Relaxed crystal structures

InSn3 (I-42d), relaxed in r2SCAN+rVV10:
{"group": "I-42d", "cell": {"a": 4.404, "c": 22.6}, "sites": [["In", "4a", 0, 0, 0], ["Sn", "4b", 0, 0, 0.5], ["Sn", "8d", 0.2501, 0.25, 0.125]]}

InBi3 (I-42d), relaxed in r2SCAN+rVV10:
{"group": "I-42d", "cell": {"a": 4.526, "c": 24.505}, "sites": [["In", "4a", 0, 0, 0], ["Bi", "4b", 0, 0, 0.5], ["Bi", "8d", 0.243, 0.25, 0.125]]}

In3Bi (I-42d), relaxed in r2SCAN+rVV10:
{"group": "I-42d", "cell": {"a": 4.476, "c": 22.674}, "sites": [["In", "4a", 0, 0, 0], ["Bi", "4b", 0, 0, 0.5], ["In", "8d", 0.2422, 0.25, 0.125]]}
